Relaxed structures: F-43m GaAs(110) on Fm-3m MgO(100)

3 cells of GaAs(110) on 8 of MgO(100), with [001] along [011]; the film is strained by +4.8% and −1.2% in the plane and −1.3% along its normal. The learned potential PET-MAD placed the film on the substrate, for up to three pairs of terminations. DFT then relaxed up to 6 Å on each side of the interface, with the rest of the substrate held and the rest of the film rigid, and the same atoms of each slab alone.

The interface (36 As, 36 Ga, 72 Mg and 72 O atoms), relaxed in r2SCAN+rVV10:
216
Lattice="5.9181 0 0 0 11.8363 0 0 0 56" pbc="T T F"
Mg 2.956 0 7.1
Mg 5.915 0 7.1
O 1.477 1.479 7.084
O 4.436 1.479 7.084
Mg 2.956 2.959 7.1
Mg 5.915 2.959 7.1
O 1.477 4.438 7.084
O 4.436 4.438 7.084
Mg 2.956 5.918 7.1
Mg 5.915 5.918 7.1
O 1.477 7.397 7.084
O 4.436 7.397 7.084
Mg 2.956 8.877 7.1
Mg 5.915 8.877 7.1
O 1.477 10.357 7.084
O 4.436 10.357 7.084
O 2.956 0 9.207
O 5.915 0 9.207
Mg 1.477 1.479 9.188
Mg 4.436 1.479 9.188
O 2.956 2.959 9.207
O 5.915 2.959 9.207
Mg 1.477 4.439 9.188
Mg 4.436 4.439 9.188
O 2.956 5.918 9.207
O 5.915 5.918 9.207
Mg 1.477 7.397 9.188
Mg 4.436 7.397 9.188
O 2.956 8.877 9.207
O 5.915 8.877 9.207
Mg 1.477 10.357 9.188
Mg 4.436 10.357 9.188
Mg 2.957 0 11.283
Mg 5.916 0 11.283
O 1.478 1.479 11.3
O 4.437 1.479 11.3
Mg 2.957 2.959 11.283
Mg 5.916 2.959 11.283
O 1.478 4.438 11.3
O 4.437 4.438 11.3
Mg 2.957 5.918 11.283
Mg 5.916 5.918 11.283
O 1.478 7.397 11.3
O 4.437 7.397 11.3
Mg 2.957 8.877 11.283
Mg 5.916 8.877 11.283
O 1.478 10.356 11.3
O 4.437 10.356 11.3
O 0 0 13.383
O 2.959 0 13.383
Mg 1.48 1.48 13.383
Mg 4.439 1.48 13.383
O 0 2.959 13.383
O 2.959 2.959 13.383
Mg 1.48 4.439 13.383
Mg 4.439 4.439 13.383
O 0 5.918 13.383
O 2.959 5.918 13.383
Mg 1.48 7.398 13.383
Mg 4.439 7.398 13.383
O 0 8.877 13.383
O 2.959 8.877 13.383
Mg 1.48 10.357 13.383
Mg 4.439 10.357 13.383
Mg 0 0 15.475
Mg 2.959 0 15.475
O 1.48 1.48 15.475
O 4.439 1.48 15.475
Mg 0 2.959 15.475
Mg 2.959 2.959 15.475
O 1.48 4.439 15.475
O 4.439 4.439 15.475
Mg 0 5.918 15.475
Mg 2.959 5.918 15.475
O 1.48 7.398 15.475
O 4.439 7.398 15.475
Mg 0 8.877 15.475
Mg 2.959 8.877 15.475
O 1.48 10.357 15.475
O 4.439 10.357 15.475
O 0 0 17.567
O 2.959 0 17.567
Mg 1.48 1.48 17.567
Mg 4.439 1.48 17.567
O 0 2.959 17.567
O 2.959 2.959 17.567
Mg 1.48 4.439 17.567
Mg 4.439 4.439 17.567
O 0 5.918 17.567
O 2.959 5.918 17.567
Mg 1.48 7.398 17.567
Mg 4.439 7.398 17.567
O 0 8.877 17.567
O 2.959 8.877 17.567
Mg 1.48 10.357 17.567
Mg 4.439 10.357 17.567
O 1.48 1.475 19.672
O 4.437 1.475 19.67
Mg 2.959 2.957 19.664
Mg 5.916 2.956 19.663
O 1.48 4.439 19.665
O 4.437 4.439 19.664
Mg 2.959 5.921 19.664
Mg 5.916 5.921 19.663
O 1.48 7.402 19.672
O 4.437 7.402 19.67
Mg 2.959 8.88 19.671
Mg 5.917 8.88 19.671
O 1.48 10.357 19.679
O 4.437 10.357 19.677
Mg 2.959 11.834 19.671
Mg 5.917 11.834 19.671
Mg 1.48 1.477 21.772
Mg 4.435 1.478 21.774
O 2.96 2.957 21.762
O 5.913 2.956 21.751
Mg 1.478 4.439 21.754
Mg 4.435 4.439 21.758
O 2.96 5.92 21.762
O 5.913 5.921 21.751
Mg 1.48 7.4 21.772
Mg 4.435 7.399 21.774
O 2.963 8.879 21.79
O 5.912 8.88 21.78
Mg 1.482 10.357 21.789
Mg 4.434 10.357 21.789
O 2.963 11.834 21.79
O 5.912 11.834 21.78
Mg 0.005 2.968 23.821
Mg 2.948 2.969 23.85
O 1.466 4.439 23.846
Mg 0.005 5.91 23.821
Mg 2.948 5.909 23.85
Mg 0.006 0.008 23.862
Mg 2.944 0.009 23.907
O 1.468 1.495 23.877
O 4.445 1.498 23.919
O 4.445 4.439 23.875
O 1.468 7.382 23.877
O 4.446 7.38 23.918
Mg 0.006 8.869 23.862
Mg 2.944 8.868 23.906
O 1.47 10.357 23.906
O 4.447 10.357 23.961
As 3.042 4.439 26.848
As 3.028 0.488 26.869
As 3.028 8.389 26.869
Ga 4.274 2.458 27.463
Ga 4.274 6.419 27.463
Ga 4.276 10.357 27.45
Ga 1.701 0.483 28.936
Ga 1.712 4.439 28.925
Ga 1.701 8.395 28.936
As 0.237 2.463 28.992
As 0.237 6.414 28.992
As 0.226 10.357 28.996
As 3.149 0.495 30.952
Ga 4.634 2.468 30.967
As 3.147 4.439 30.952
Ga 4.634 6.41 30.967
As 3.149 8.383 30.952
Ga 4.63 10.357 30.97
Ga 1.683 0.493 32.928
As 0.203 2.466 32.928
Ga 1.683 4.439 32.928
As 0.203 6.411 32.928
Ga 1.683 8.384 32.928
As 0.203 10.357 32.928
As 3.163 0.493 34.9
Ga 4.642 2.466 34.9
As 3.163 4.439 34.9
Ga 4.642 6.411 34.9
As 3.163 8.384 34.9
Ga 4.642 10.357 34.9
Ga 1.683 0.493 36.871
As 0.203 2.466 36.871
Ga 1.683 4.439 36.871
As 0.203 6.411 36.871
Ga 1.683 8.384 36.871
As 0.203 10.357 36.871
As 3.163 0.493 38.843
Ga 4.642 2.466 38.843
As 3.163 4.439 38.843
Ga 4.642 6.411 38.843
As 3.163 8.384 38.843
Ga 4.642 10.357 38.843
Ga 1.683 0.493 40.814
As 0.203 2.466 40.814
Ga 1.683 4.439 40.814
As 0.203 6.411 40.814
Ga 1.683 8.384 40.814
As 0.203 10.357 40.814
As 3.163 0.493 42.786
Ga 4.642 2.466 42.786
As 3.163 4.439 42.786
Ga 4.642 6.411 42.786
As 3.163 8.384 42.786
Ga 4.642 10.357 42.786
Ga 1.672 0.492 44.742
Ga 1.672 4.438 44.742
Ga 1.672 8.383 44.742
As 0.183 2.465 44.769
As 0.183 6.411 44.769
As 0.183 10.356 44.769
As 3.179 0.489 46.719
As 3.179 4.434 46.719
As 3.179 8.379 46.719
Ga 4.656 2.461 46.806
Ga 4.656 6.407 46.806
Ga 4.656 10.352 46.806
Ga 1.277 0.484 48.231
Ga 1.277 4.429 48.231
Ga 1.277 8.374 48.231
As 0.056 2.456 48.902
As 0.056 6.401 48.902
As 0.056 10.347 48.902

The strained slab of F-43m GaAs(110) alone (36 As and 36 Ga atoms), relaxed in r2SCAN+rVV10:
72
Lattice="5.9181 0 0 0 11.8363 0 0 0 35.84" pbc="T T F"
As 2.984 0.485 6.875
As 2.984 4.43 6.876
As 2.983 8.376 6.876
Ga 4.205 2.458 7.546
Ga 4.204 6.404 7.547
Ga 4.204 10.349 7.547
Ga 1.665 0.492 8.971
Ga 1.665 4.437 8.971
Ga 1.664 8.382 8.972
As 0.188 2.464 9.058
As 0.187 6.409 9.059
As 0.188 10.356 9.059
As 3.109 0.497 11.008
Ga 4.599 2.468 11.034
As 3.11 4.44 11.009
Ga 4.599 6.413 11.035
As 3.112 8.387 11.008
Ga 4.599 10.361 11.035
Ga 1.651 0.497 12.992
As 0.172 2.47 12.992
Ga 1.651 4.443 12.992
As 0.172 6.415 12.992
Ga 1.651 8.388 12.992
As 0.172 10.361 12.992
As 3.13 0.497 14.963
Ga 4.61 2.47 14.963
As 3.13 4.443 14.963
Ga 4.61 6.415 14.963
As 3.13 8.388 14.963
Ga 4.61 10.361 14.963
Ga 1.651 0.497 16.935
As 0.172 2.47 16.935
Ga 1.651 4.443 16.935
As 0.172 6.415 16.935
Ga 1.651 8.388 16.935
As 0.172 10.361 16.935
As 3.13 0.497 18.906
Ga 4.61 2.47 18.906
As 3.13 4.443 18.906
Ga 4.61 6.415 18.906
As 3.13 8.388 18.906
Ga 4.61 10.361 18.906
Ga 1.651 0.497 20.878
As 0.172 2.47 20.878
Ga 1.651 4.443 20.878
As 0.172 6.415 20.878
Ga 1.651 8.388 20.878
As 0.172 10.361 20.878
As 3.13 0.497 22.849
Ga 4.61 2.47 22.849
As 3.13 4.443 22.849
Ga 4.61 6.415 22.849
As 3.13 8.388 22.849
Ga 4.61 10.361 22.849
Ga 1.64 0.496 24.806
As 0.151 2.469 24.832
Ga 1.64 4.441 24.806
As 0.151 6.415 24.832
Ga 1.64 8.387 24.806
As 0.151 10.36 24.832
As 3.147 0.492 26.782
As 3.147 4.438 26.782
As 3.147 8.383 26.782
Ga 4.624 2.465 26.87
Ga 4.624 6.41 26.87
Ga 4.624 10.356 26.87
Ga 1.245 0.487 28.294
Ga 1.245 4.433 28.294
Ga 1.245 8.378 28.294
As 0.024 2.459 28.965
As 0.024 6.405 28.965
As 0.024 10.35 28.965
